Relaxed structures: Pnma BaCu2S2(001) on P4/nmm CaHCl(001)

2 cells of BaCu2S2(001) on 5 of CaHCl(001), with [010] along [100]; the film is strained by +3.6% and −4.9% in the plane and +0.8% along its normal. The learned potential PET-MAD placed the film on the substrate, for up to three pairs of terminations. DFT then relaxed up to 6 Å on each side of the interface, with the rest of the substrate held and the rest of the film rigid, and the same atoms of each slab alone.

The interface (20 Ba, 30 Ca, 30 Cl, 40 Cu, 30 H and 40 S atoms), relaxed in r2SCAN+rVV10:
190
Lattice="3.8077 0 0 0 19.0387 0 0 0 60.48" pbc="T T F"
Cl 1.905 0.006 7.397
Cl 1.905 3.813 7.397
Cl 1.905 7.621 7.397
Cl 1.905 11.429 7.397
Cl 1.905 15.237 7.397
Ca 0.002 1.907 8.545
Ca 0.002 5.715 8.545
Ca 0.002 9.522 8.545
Ca 0.002 13.33 8.545
Ca 0.002 17.138 8.545
H 3.806 0.002 9.854
H 1.902 1.907 9.854
H 3.806 3.809 9.854
H 1.902 5.715 9.854
H 3.806 7.617 9.854
H 1.902 9.523 9.854
H 3.806 11.425 9.854
H 1.902 13.33 9.854
H 3.806 15.233 9.854
H 1.902 17.138 9.854
Ca 1.901 0.003 11.166
Ca 1.901 3.811 11.166
Ca 1.901 7.618 11.166
Ca 1.901 11.426 11.166
Ca 1.901 15.234 11.166
Cl 0 1.904 12.225
Cl 0 5.712 12.225
Cl 0 9.519 12.225
Cl 0 13.327 12.225
Cl 0 17.135 12.225
Cl 1.904 0 14.269
Cl 1.904 3.808 14.269
Cl 1.904 7.615 14.269
Cl 1.904 11.423 14.269
Cl 1.904 15.231 14.269
Ca 0 1.904 15.329
Ca 0 5.712 15.329
Ca 0 9.519 15.329
Ca 0 13.327 15.329
Ca 0 17.135 15.329
H 0 0 16.651
H 1.904 1.904 16.651
H 0 3.808 16.651
H 1.904 5.712 16.651
H 0 7.615 16.651
H 1.904 9.519 16.651
H 0 11.423 16.651
H 1.904 13.327 16.651
H 0 15.231 16.651
H 1.904 17.135 16.651
Ca 1.904 0 17.973
Ca 1.904 3.808 17.973
Ca 1.904 7.615 17.973
Ca 1.904 11.423 17.973
Ca 1.904 15.231 17.973
Cl 0 1.904 19.033
Cl 0 5.712 19.033
Cl 0 9.519 19.033
Cl 0 13.327 19.033
Cl 0 17.135 19.033
Cl 1.904 0 21.077
Cl 1.904 3.808 21.077
Cl 1.904 7.615 21.077
Cl 1.904 11.423 21.077
Cl 1.904 15.231 21.077
Ca 0 5.691 22.102
Ca 0 9.539 22.132
Ca 0 13.3 22.129
Ca 0 1.899 22.189
Ca 0 17.156 22.16
H 0.001 7.59 23.378
H 1.905 9.542 23.419
H 1.904 13.276 23.434
H 0 15.207 23.406
H 0.001 0.01 23.519
H 1.904 1.912 23.476
H 0.001 3.84 23.474
H 1.904 5.691 23.45
H 0.001 11.413 23.486
H 1.904 17.15 23.475
Ca 1.905 7.628 24.625
Ca 1.904 15.16 24.663
Ca 1.904 3.806 24.801
Ca 1.905 11.407 24.847
Ca 1.905 0.062 24.884
Cl 0.002 9.397 25.805
Cl 0.001 17.039 25.812
Cl 0.001 1.982 25.876
Cl 0 13.356 25.887
Cl 0 5.804 25.959
S 1.914 0.287 28.779
Ba 0.008 7.557 28.785
S 1.913 9.878 28.886
Ba 0.01 16.997 28.902
Cu 0.01 1.361 29.274
Cu 0.009 10.925 29.325
S 0.018 3.521 29.847
S 0.014 13.08 29.873
Cu 1.924 4.614 29.964
Cu 1.919 14.143 29.994
S 1.911 6.634 30.941
S 1.913 16.139 31.009
Cu 1.915 18.69 31.028
Cu 1.914 9.131 31.066
Cu 0.008 5.484 31.711
Cu 0.01 14.979 31.747
S 0.011 0.046 32.343
Ba 1.916 2.584 32.37
S 0.011 9.548 32.373
Ba 1.915 12.078 32.377
Ba 1.914 7.407 33.849
Ba 1.914 16.927 33.849
S 0.011 4.803 33.981
S 0.011 14.322 33.981
Cu 0.01 0.729 34.572
Cu 0.01 10.248 34.572
Cu 1.915 4.114 35.282
Cu 1.915 13.633 35.282
S 1.915 1.714 35.357
S 1.915 11.234 35.357
S 0.012 8.145 36.122
S 0.012 17.665 36.122
Cu 0.009 5.742 36.201
Cu 0.009 15.261 36.201
Cu 1.915 9.13 36.904
Cu 1.915 18.649 36.904
S 1.913 5.058 37.498
S 1.913 14.577 37.498
Ba 0.011 2.443 37.633
Ba 0.011 11.962 37.633
Ba 0.012 7.209 39.051
Ba 0.012 16.728 39.051
S 1.915 0.296 39.188
S 1.915 9.815 39.188
Cu 1.916 4.373 39.78
Cu 1.916 13.892 39.78
Cu 0.011 0.984 40.487
Cu 0.011 10.503 40.487
S 0.012 3.385 40.56
S 0.012 12.904 40.56
S 1.915 6.473 41.326
S 1.915 15.993 41.326
Cu 1.917 8.873 41.402
Cu 1.917 18.393 41.402
Cu 0.011 5.491 42.111
Cu 0.011 15.01 42.111
S 0.012 0.04 42.701
S 0.012 9.56 42.701
Ba 1.916 2.654 42.834
Ba 1.916 12.173 42.834
Ba 1.914 7.407 44.255
Ba 1.914 16.927 44.255
S 0.011 4.803 44.387
S 0.011 14.322 44.387
Cu 0.01 0.729 44.977
Cu 0.01 10.248 44.977
Cu 1.915 4.114 45.687
Cu 1.915 13.633 45.687
S 1.915 1.714 45.763
S 1.915 11.234 45.763
S 0.012 8.145 46.528
S 0.012 17.665 46.528
Cu 0.009 5.742 46.607
Cu 0.009 15.261 46.607
Cu 1.915 9.13 47.31
Cu 1.915 18.649 47.31
S 1.913 5.058 47.904
S 1.913 14.577 47.904
Ba 0.011 2.443 48.039
Ba 0.011 11.962 48.039
S 1.916 0.315 49.514
Ba 0.011 7.288 49.492
S 1.916 9.834 49.514
Ba 0.011 16.808 49.492
Cu 1.915 4.365 50.131
Cu 1.915 13.884 50.131
Cu 0.012 0.725 50.821
Cu 0.012 10.244 50.821
S 0.012 3.269 50.92
S 0.012 12.789 50.92
Cu 0.006 5.28 51.924
Cu 0.006 14.799 51.924
S 1.911 6.386 51.986
S 1.911 15.905 51.986
Cu 1.913 8.53 52.565
Cu 1.913 18.049 52.565
S 0.009 0.097 53.034
S 0.009 9.616 53.034
Ba 1.914 2.381 53.061
Ba 1.914 11.901 53.061

The strained slab of Pnma BaCu2S2(001) alone (20 Ba, 40 Cu and 40 S atoms), relaxed in r2SCAN+rVV10:
100
Lattice="3.8077 0 0 0 19.0387 0 0 0 38.4" pbc="T T F"
S 1.913 0.281 7.115
Ba 0.008 7.507 7.073
S 1.913 9.801 7.115
Ba 0.008 17.026 7.073
Cu 0.008 1.346 7.583
Cu 0.008 10.865 7.583
S 0.013 3.51 8.126
S 0.013 13.03 8.126
Cu 1.917 4.593 8.256
Cu 1.917 14.112 8.256
S 1.911 6.616 9.215
S 1.911 16.135 9.215
Cu 1.913 9.126 9.315
Cu 1.913 18.645 9.315
Cu 0.008 5.452 9.982
Cu 0.008 14.971 9.982
S 0.009 0.019 10.627
Ba 1.914 2.55 10.636
S 0.009 9.538 10.627
Ba 1.914 12.07 10.636
Ba 1.914 7.399 12.107
Ba 1.914 16.919 12.107
S 0.01 4.795 12.238
S 0.01 14.314 12.238
Cu 0.009 0.721 12.829
Cu 0.009 10.24 12.829
Cu 1.915 4.106 13.539
Cu 1.915 13.626 13.539
S 1.914 1.707 13.614
S 1.914 11.226 13.614
S 0.011 8.137 14.379
S 0.011 17.657 14.379
Cu 0.008 5.734 14.458
Cu 0.008 15.253 14.458
Cu 1.914 9.122 15.161
Cu 1.914 18.641 15.161
S 1.912 5.05 15.755
S 1.912 14.569 15.755
Ba 0.01 2.435 15.891
Ba 0.01 11.954 15.891
Ba 0.011 7.201 17.308
Ba 0.011 16.72 17.308
S 1.914 0.288 17.445
S 1.914 9.807 17.445
Cu 1.915 4.365 18.038
Cu 1.915 13.884 18.038
Cu 0.01 0.976 18.744
Cu 0.01 10.496 18.744
S 0.011 3.377 18.817
S 0.011 12.896 18.817
S 1.914 6.466 19.583
S 1.914 15.985 19.583
Cu 1.916 8.866 19.659
Cu 1.916 18.385 19.659
Cu 0.011 5.483 20.368
Cu 0.011 15.002 20.368
S 0.011 0.032 20.958
S 0.011 9.552 20.958
Ba 1.915 2.646 21.092
Ba 1.915 12.165 21.092
Ba 1.914 7.399 22.512
Ba 1.914 16.919 22.512
S 0.01 4.795 22.644
S 0.01 14.314 22.644
Cu 0.009 0.721 23.235
Cu 0.009 10.24 23.235
Cu 1.915 4.106 23.945
Cu 1.915 13.626 23.945
S 1.914 1.707 24.02
S 1.914 11.226 24.02
S 0.011 8.137 24.785
S 0.011 17.657 24.785
Cu 0.008 5.734 24.864
Cu 0.008 15.253 24.864
Cu 1.914 9.122 25.567
Cu 1.914 18.641 25.567
S 1.912 5.05 26.161
S 1.912 14.569 26.161
Ba 0.01 2.435 26.296
Ba 0.01 11.954 26.296
Ba 0.011 7.281 27.749
Ba 0.011 16.8 27.749
S 1.915 0.307 27.772
S 1.915 9.826 27.772
Cu 1.914 4.357 28.389
Cu 1.914 13.877 28.389
Cu 0.011 0.717 29.078
Cu 0.011 10.236 29.078
S 0.011 3.262 29.177
S 0.011 12.781 29.177
Cu 0.006 5.272 30.181
S 1.911 6.378 30.243
Cu 0.006 14.792 30.181
S 1.911 15.897 30.243
Cu 1.912 8.522 30.822
Cu 1.912 18.041 30.822
S 0.009 0.089 31.291
Ba 1.914 2.373 31.319
S 0.009 9.609 31.291
Ba 1.914 11.893 31.319

The interface (20 Ba, 30 Ca, 30 Cl, 40 Cu, 30 H and 40 S atoms), relaxed in r2SCAN+rVV10:
190
Lattice="3.8077 0 0 0 19.0387 0 0 0 60.48" pbc="T T F"
Cl 1.905 0.006 7.273
Cl 1.905 3.813 7.273
Cl 1.905 7.621 7.273
Cl 1.905 11.429 7.273
Cl 1.905 15.237 7.273
Ca 0.002 1.907 8.421
Ca 0.002 5.715 8.421
Ca 0.002 9.522 8.421
Ca 0.002 13.33 8.421
Ca 0.002 17.138 8.421
H 3.806 0.002 9.731
H 1.902 1.907 9.73
H 3.806 3.809 9.731
H 1.902 5.715 9.73
H 3.806 7.617 9.731
H 1.902 9.523 9.73
H 3.806 11.425 9.731
H 1.902 13.33 9.73
H 3.806 15.233 9.731
H 1.902 17.138 9.73
Ca 1.901 0.003 11.042
Ca 1.901 3.811 11.042
Ca 1.901 7.618 11.042
Ca 1.901 11.426 11.042
Ca 1.901 15.234 11.042
Cl 0 1.904 12.101
Cl 0 5.712 12.101
Cl 0 9.519 12.101
Cl 0 13.327 12.101
Cl 0 17.135 12.101
Cl 1.904 0 14.145
Cl 1.904 3.808 14.145
Cl 1.904 7.615 14.145
Cl 1.904 11.423 14.145
Cl 1.904 15.231 14.145
Ca 0 1.904 15.205
Ca 0 5.712 15.205
Ca 0 9.519 15.205
Ca 0 13.327 15.205
Ca 0 17.135 15.205
H 0 0 16.527
H 1.904 1.904 16.527
H 0 3.808 16.527
H 1.904 5.712 16.527
H 0 7.615 16.527
H 1.904 9.519 16.527
H 0 11.423 16.527
H 1.904 13.327 16.527
H 0 15.231 16.527
H 1.904 17.135 16.527
Ca 1.904 0 17.849
Ca 1.904 3.808 17.849
Ca 1.904 7.615 17.849
Ca 1.904 11.423 17.849
Ca 1.904 15.231 17.849
Cl 0 1.904 18.909
Cl 0 5.712 18.909
Cl 0 9.519 18.909
Cl 0 13.327 18.909
Cl 0 17.135 18.909
Cl 1.904 0 20.953
Cl 1.904 3.808 20.953
Cl 1.904 7.615 20.953
Cl 1.904 11.423 20.953
Cl 1.904 15.231 20.953
Ca 0.001 5.697 21.898
Ca 0.001 9.553 21.98
Ca 0.001 13.304 21.974
Ca 0.002 1.882 22.091
Ca 0.001 17.184 22.109
H 1.905 5.715 23.248
H 0.002 7.583 23.18
H 1.906 9.56 23.241
H 0.002 3.866 23.29
H 1.906 13.26 23.336
H 0.001 15.163 23.293
H 1.906 1.927 23.417
H 0.002 11.434 23.363
H 1.906 17.143 23.366
H 0.002 0.08 23.547
Ca 1.906 7.63 24.386
Ca 1.905 15.149 24.518
Ca 1.906 3.897 24.568
Ca 1.906 11.373 24.719
Ca 1.907 0.164 25.025
Cl 0.004 9.365 25.543
Cl 0.001 16.993 25.598
Cl 0.005 2.252 25.849
Cl 0.002 5.837 25.756
Cl 0.003 13.32 25.889
S 1.92 0.335 28.228
S 1.921 10.056 28.413
Ba 0.018 7.691 28.487
Ba 0.018 17.005 28.615
Ba 0.018 2.588 29.516
Ba 0.018 12.171 29.635
S 1.923 5.266 29.809
S 1.923 14.805 29.931
Cu 1.922 18.959 30.55
Cu 1.922 9.469 30.639
Cu 0.019 5.819 31.134
S 0.019 8.3 31.346
Cu 0.019 15.361 31.269
S 0.018 17.866 31.375
S 1.923 1.934 31.919
Cu 1.923 4.327 32.013
S 1.923 11.464 32.008
Cu 1.923 13.843 32.1
Cu 0.02 0.855 32.729
Cu 0.02 10.344 32.732
S 0.019 4.9 33.387
S 0.019 14.434 33.434
Ba 1.923 7.492 33.543
Ba 1.923 17.042 33.564
Ba 1.924 2.776 34.934
Ba 1.924 12.295 34.934
S 0.02 0.171 35.065
S 0.02 9.69 35.065
Cu 0.019 5.617 35.656
Cu 0.019 15.136 35.656
S 1.924 6.602 36.441
Cu 1.925 9.002 36.366
S 1.924 16.122 36.441
Cu 1.925 18.521 36.366
S 0.021 3.514 37.206
S 0.021 13.033 37.206
Cu 0.018 1.11 37.285
Cu 0.018 10.63 37.285
Cu 1.924 4.498 37.988
Cu 1.924 14.017 37.988
S 1.922 0.426 38.582
S 1.922 9.945 38.582
Ba 0.02 7.331 38.718
Ba 0.02 16.85 38.718
Ba 0.021 2.577 40.135
Ba 0.021 12.097 40.135
S 1.924 5.184 40.272
S 1.924 14.703 40.272
Cu 1.925 9.261 40.864
Cu 1.925 18.78 40.864
Cu 0.021 5.872 41.571
S 0.021 8.273 41.644
Cu 0.021 15.391 41.571
S 0.021 17.792 41.644
S 1.924 1.842 42.41
S 1.924 11.361 42.41
Cu 1.926 4.242 42.486
Cu 1.926 13.761 42.486
Cu 0.021 0.859 43.195
Cu 0.021 10.379 43.195
S 0.022 4.928 43.785
S 0.022 14.447 43.785
Ba 1.925 7.541 43.919
Ba 1.925 17.061 43.919
Ba 1.924 2.776 45.339
Ba 1.924 12.295 45.339
S 0.02 0.171 45.471
S 0.02 9.69 45.471
Cu 0.019 5.617 46.062
Cu 0.019 15.136 46.062
S 1.924 6.602 46.847
Cu 1.925 9.002 46.772
S 1.924 16.122 46.847
Cu 1.925 18.521 46.772
S 0.021 3.514 47.612
S 0.021 13.033 47.612
Cu 0.018 1.11 47.691
Cu 0.018 10.63 47.691
Cu 1.924 4.498 48.394
Cu 1.924 14.017 48.394
S 1.922 0.435 48.907
S 1.922 9.954 48.907
Ba 0.02 7.476 49.154
Ba 0.02 16.995 49.154
Ba 0.016 2.394 50.48
Ba 0.016 11.913 50.48
S 1.928 5.159 50.661
S 1.928 14.678 50.661
Cu 0.027 5.758 51.759
Cu 0.027 15.277 51.759
Cu 1.917 8.959 52.319
Cu 1.917 18.478 52.319
S 0.014 7.953 52.366
S 0.014 17.473 52.366
Cu 1.915 3.964 52.492
Cu 1.915 13.484 52.492
Cu 0.009 0.731 53.146
Cu 0.009 10.25 53.146
S 1.915 1.914 53.196
S 1.915 11.433 53.196

The strained slab of Pnma BaCu2S2(001) alone (20 Ba, 40 Cu and 40 S atoms), relaxed in r2SCAN+rVV10:
100
Lattice="3.8077 0 0 0 19.0387 0 0 0 38.4" pbc="T T F"
S 1.935 0.488 6.8
S 1.935 10.007 6.799
Ba 0.031 7.694 6.92
Ba 0.031 17.214 6.919
Ba 0.031 12.151 8.05
Ba 0.031 2.632 8.051
S 1.935 5.309 8.239
S 1.935 14.829 8.238
Cu 1.935 9.472 9.041
Cu 1.935 18.991 9.041
Cu 0.031 5.861 9.571
Cu 0.031 15.381 9.57
S 0.032 8.32 9.754
S 0.031 17.839 9.753
S 1.935 1.962 10.403
S 1.935 11.482 10.403
Cu 1.935 4.372 10.46
Cu 1.934 13.892 10.459
Cu 0.031 0.848 11.142
Cu 0.031 10.368 11.142
S 0.031 4.943 11.803
S 0.031 14.463 11.803
Ba 1.935 7.531 11.959
Ba 1.935 17.05 11.96
Ba 1.935 2.808 13.34
Ba 1.935 12.327 13.34
S 0.032 0.203 13.471
S 0.032 9.723 13.471
Cu 0.031 5.649 14.062
Cu 0.031 15.168 14.062
S 1.935 6.635 14.847
Cu 1.936 9.034 14.772
S 1.935 16.154 14.847
Cu 1.936 18.554 14.772
S 0.033 3.546 15.612
S 0.033 13.065 15.612
Cu 0.03 1.143 15.691
Cu 0.03 10.662 15.691
Cu 1.936 4.53 16.394
Cu 1.936 14.05 16.394
S 1.934 0.458 16.988
S 1.934 9.978 16.988
Ba 0.032 7.363 17.124
Ba 0.032 16.882 17.124
Ba 0.033 2.609 18.541
Ba 0.033 12.129 18.541
S 1.936 5.216 18.678
S 1.936 14.735 18.678
Cu 1.937 9.293 19.27
Cu 1.937 18.812 19.27
Cu 0.032 5.904 19.977
Cu 0.032 15.423 19.977
S 0.033 8.305 20.05
S 0.033 17.824 20.05
S 1.936 1.874 20.816
S 1.936 11.393 20.816
Cu 1.938 4.274 20.892
Cu 1.938 13.793 20.892
Cu 0.032 0.891 21.601
Cu 0.032 10.411 21.601
S 0.033 4.96 22.191
S 0.033 14.48 22.191
Ba 1.937 7.574 22.325
Ba 1.937 17.093 22.325
Ba 1.935 2.808 23.745
Ba 1.935 12.327 23.745
S 0.032 0.203 23.877
S 0.032 9.723 23.877
Cu 0.031 5.649 24.468
Cu 0.031 15.168 24.468
Cu 1.936 9.034 25.178
Cu 1.936 18.554 25.178
S 1.935 6.635 25.253
S 1.935 16.154 25.253
S 0.033 3.546 26.018
S 0.033 13.065 26.018
Cu 0.03 1.143 26.097
Cu 0.03 10.662 26.097
Cu 1.936 4.53 26.8
Cu 1.936 14.05 26.8
S 1.934 0.467 27.313
S 1.934 9.987 27.313
Ba 0.032 7.508 27.56
Ba 0.032 17.028 27.56
Ba 0.028 2.426 28.886
Ba 0.028 11.945 28.886
S 1.94 5.191 29.067
S 1.94 14.711 29.067
Cu 0.039 5.79 30.165
Cu 0.039 15.309 30.165
Cu 1.929 8.991 30.725
Cu 1.929 18.51 30.725
S 0.026 7.985 30.772
S 0.026 17.505 30.772
Cu 1.926 3.997 30.898
Cu 1.926 13.516 30.898
Cu 0.021 0.763 31.552
S 1.927 1.946 31.602
Cu 0.021 10.282 31.552
S 1.927 11.465 31.602

The interface (20 Ba, 30 Ca, 30 Cl, 40 Cu, 30 H and 40 S atoms), relaxed in r2SCAN+rVV10:
190
Lattice="3.8077 0 0 0 19.0387 0 0 0 60.48" pbc="T T F"
Cl 1.905 0.006 7.534
Cl 1.905 3.813 7.534
Cl 1.905 7.621 7.534
Cl 1.905 11.429 7.534
Cl 1.905 15.237 7.534
Ca 0.002 1.907 8.682
Ca 0.002 5.715 8.682
Ca 0.002 9.522 8.682
Ca 0.002 13.33 8.682
Ca 0.002 17.138 8.682
H 3.806 0.002 9.992
H 1.902 1.907 9.991
H 3.806 3.809 9.992
H 1.902 5.715 9.991
H 3.806 7.617 9.992
H 1.902 9.523 9.991
H 3.806 11.425 9.992
H 1.902 13.33 9.991
H 3.806 15.233 9.992
H 1.902 17.138 9.991
Ca 1.901 0.003 11.303
Ca 1.901 3.811 11.303
Ca 1.901 7.618 11.303
Ca 1.901 11.426 11.303
Ca 1.901 15.234 11.303
Cl 0 1.904 12.362
Cl 0 5.712 12.362
Cl 0 9.519 12.362
Cl 0 13.327 12.362
Cl 0 17.135 12.362
Cl 1.904 0 14.406
Cl 1.904 3.808 14.406
Cl 1.904 7.615 14.406
Cl 1.904 11.423 14.406
Cl 1.904 15.231 14.406
Ca 0 1.904 15.466
Ca 0 5.712 15.466
Ca 0 9.519 15.466
Ca 0 13.327 15.466
Ca 0 17.135 15.466
H 0 0 16.788
H 1.904 1.904 16.788
H 0 3.808 16.788
H 1.904 5.712 16.788
H 0 7.615 16.788
H 1.904 9.519 16.788
H 0 11.423 16.788
H 1.904 13.327 16.788
H 0 15.231 16.788
H 1.904 17.135 16.788
Ca 1.904 0 18.11
Ca 1.904 3.808 18.11
Ca 1.904 7.615 18.11
Ca 1.904 11.423 18.11
Ca 1.904 15.231 18.11
Cl 0 1.904 19.17
Cl 0 5.712 19.17
Cl 0 9.519 19.17
Cl 0 13.327 19.17
Cl 0 17.135 19.17
Cl 1.904 0 21.214
Cl 1.904 3.808 21.214
Cl 1.904 7.615 21.214
Cl 1.904 11.423 21.214
Cl 1.904 15.231 21.214
Ca 0.001 5.716 22.238
Ca 0 9.514 22.178
Ca 0 1.925 22.293
Ca 0.001 13.333 22.281
Ca 0 17.131 22.305
H 1.905 5.722 23.521
H 0.001 7.644 23.471
H 1.904 9.512 23.479
H 0.001 11.382 23.496
H 1.905 1.921 23.623
H 0.001 3.84 23.589
H 1.905 13.341 23.576
H 0 0.004 23.652
H 0.001 15.251 23.679
H 1.904 17.132 23.672
Ca 1.905 7.654 24.746
Ca 1.905 11.328 24.767
Ca 1.904 0.021 24.939
Ca 1.905 3.918 24.908
Ca 1.905 15.207 25.01
Cl 0.002 13.136 25.838
Cl 0.002 5.883 25.876
Cl 0 9.479 25.933
Cl 0.001 2.024 26.007
Cl 0 17.178 26.2
Cu 0.009 3.281 28.198
Cu 0.01 13.032 28.264
S 1.912 4.505 28.456
S 1.913 14.31 28.467
Cu 1.914 6.64 28.999
Cu 1.915 16.409 29.026
S 0.011 10.818 29.297
Cu 1.914 11.817 29.315
S 0.01 1.194 29.393
Cu 1.914 2.243 29.468
Cu 0.011 8.54 29.688
Cu 0.011 18.009 29.772
S 1.915 7.876 30.818
Ba 0.01 5.064 31.009
Ba 0.01 14.669 31.025
S 1.915 17.438 30.964
Ba 0.011 0.672 32.424
Ba 0.011 10.209 32.377
S 1.914 3.167 32.655
S 1.915 12.689 32.652
Cu 1.915 7.254 33.163
Cu 1.915 16.784 33.22
Cu 0.011 3.817 33.866
S 0.011 6.218 33.939
Cu 0.011 13.336 33.866
S 0.011 15.737 33.939
S 1.914 9.306 34.705
S 1.914 18.826 34.705
Cu 1.917 2.187 34.781
Cu 1.917 11.706 34.781
Cu 0.011 8.324 35.49
Cu 0.011 17.843 35.49
S 0.012 2.873 36.08
S 0.012 12.393 36.08
Ba 1.915 5.487 36.214
Ba 1.915 15.006 36.214
Ba 1.914 0.721 37.634
Ba 1.914 10.24 37.634
S 0.01 7.636 37.766
S 0.01 17.155 37.766
Cu 0.009 3.562 38.357
Cu 0.009 13.081 38.357
S 1.914 4.548 39.142
Cu 1.915 6.947 39.067
S 1.914 14.067 39.142
Cu 1.915 16.466 39.067
S 0.011 1.459 39.907
S 0.011 10.978 39.907
Cu 0.008 8.575 39.986
Cu 0.008 18.094 39.986
Cu 1.914 2.443 40.689
Cu 1.914 11.962 40.689
S 1.912 7.891 41.283
S 1.912 17.41 41.283
Ba 0.01 5.276 41.418
Ba 0.01 14.795 41.418
Ba 0.011 0.522 42.836
Ba 0.011 10.041 42.836
S 1.914 3.129 42.973
S 1.914 12.648 42.973
Cu 1.916 7.206 43.565
Cu 1.916 16.725 43.565
Cu 0.011 3.817 44.272
S 0.011 6.218 44.345
Cu 0.011 13.336 44.272
S 0.011 15.737 44.345
S 1.914 9.306 45.111
S 1.914 18.826 45.111
Cu 1.917 2.187 45.187
Cu 1.917 11.706 45.187
Cu 0.011 8.324 45.896
Cu 0.011 17.843 45.896
S 0.012 2.873 46.486
S 0.012 12.393 46.486
Ba 1.915 5.487 46.619
Ba 1.915 15.006 46.619
Ba 1.914 0.681 47.998
Ba 1.914 10.2 47.998
S 0.011 7.614 48.15
S 0.011 17.134 48.15
Cu 0.01 3.579 48.751
Cu 0.01 13.098 48.751
Cu 1.912 7.02 49.475
Cu 1.912 16.54 49.475
S 1.914 4.606 49.561
S 1.914 14.125 49.561
S 0.013 1.449 50.199
S 0.013 10.968 50.199
Cu 0.007 8.556 50.396
Cu 0.007 18.076 50.396
Cu 1.916 2.578 50.932
Cu 1.916 12.097 50.932
S 1.915 7.931 51.71
S 1.915 17.451 51.71
Ba 0.008 5.275 51.907
Ba 0.008 14.794 51.907
Ba 0.013 0.81 53.035
Ba 0.013 10.329 53.035
S 1.913 3.135 53.16
S 1.913 12.654 53.16

The strained slab of Pnma BaCu2S2(001) alone (20 Ba, 40 Cu and 40 S atoms), relaxed in r2SCAN+rVV10:
100
Lattice="3.8077 0 0 0 19.0387 0 0 0 38.4" pbc="T T F"
Cu 0.018 3.432 6.831
Cu 0.016 12.954 6.826
S 1.92 14.154 6.848
S 1.922 4.633 6.852
Cu 1.922 6.71 7.509
Cu 1.921 16.229 7.508
S 0.018 1.169 7.669
S 0.016 10.688 7.667
Cu 1.922 2.159 7.769
Cu 1.92 11.678 7.756
Cu 0.017 8.465 8.194
Cu 0.018 17.983 8.194
S 1.921 7.884 9.365
S 1.921 17.401 9.365
Ba 0.018 5.106 9.503
Ba 0.017 14.624 9.502
Ba 0.017 0.676 10.833
Ba 0.017 10.196 10.832
S 1.921 3.156 11.107
S 1.921 12.676 11.108
Cu 1.922 7.265 11.656
Cu 1.922 16.782 11.655
Cu 0.017 3.813 12.323
Cu 0.017 13.332 12.323
S 0.018 6.214 12.397
S 0.018 15.733 12.397
Cu 1.923 2.183 13.239
S 1.921 9.302 13.163
Cu 1.923 11.702 13.239
S 1.921 18.822 13.163
Cu 0.018 8.32 13.948
Cu 0.018 17.839 13.948
S 0.018 2.869 14.538
S 0.018 12.389 14.538
Ba 1.922 5.482 14.671
Ba 1.922 15.002 14.671
Ba 1.921 0.717 16.092
Ba 1.921 10.236 16.092
S 0.017 7.631 16.224
S 0.017 17.151 16.224
Cu 0.016 3.558 16.814
Cu 0.016 13.077 16.814
Cu 1.921 6.943 17.524
Cu 1.921 16.462 17.524
S 1.921 4.543 17.599
S 1.921 14.063 17.599
S 0.018 1.455 18.365
Cu 0.015 8.571 18.444
S 0.018 10.974 18.365
Cu 0.015 18.09 18.444
Cu 1.921 2.439 19.147
Cu 1.921 11.958 19.147
S 1.919 7.886 19.741
S 1.919 17.406 19.741
Ba 0.017 5.272 19.876
Ba 0.017 14.791 19.876
Ba 0.018 0.518 21.294
Ba 0.018 10.037 21.294
S 1.921 3.125 21.431
S 1.921 12.644 21.431
Cu 1.923 7.202 22.023
Cu 1.923 16.721 22.023
Cu 0.017 3.813 22.729
Cu 0.017 13.332 22.729
S 0.018 6.214 22.803
S 0.018 15.733 22.803
Cu 1.923 2.183 23.645
S 1.921 9.302 23.569
Cu 1.923 11.702 23.645
S 1.921 18.822 23.569
Cu 0.018 8.32 24.353
Cu 0.018 17.839 24.353
S 0.018 2.869 24.944
S 0.018 12.389 24.944
Ba 1.922 5.482 25.077
Ba 1.922 15.002 25.077
Ba 1.921 0.677 26.456
Ba 1.921 10.196 26.456
S 0.017 7.61 26.608
S 0.017 17.13 26.608
Cu 0.017 3.575 27.209
Cu 0.017 13.094 27.209
Cu 1.919 7.016 27.933
Cu 1.919 16.535 27.933
S 1.921 4.602 28.019
S 1.921 14.121 28.019
S 0.019 1.445 28.657
S 0.019 10.964 28.657
Cu 0.013 8.552 28.853
Cu 0.013 18.072 28.853
Cu 1.923 2.574 29.39
Cu 1.923 12.093 29.39
S 1.922 7.927 30.168
S 1.922 17.447 30.168
Ba 0.015 5.271 30.364
Ba 0.015 14.79 30.364
Ba 0.02 0.806 31.493
Ba 0.02 10.325 31.493
S 1.92 3.131 31.617
S 1.92 12.65 31.617
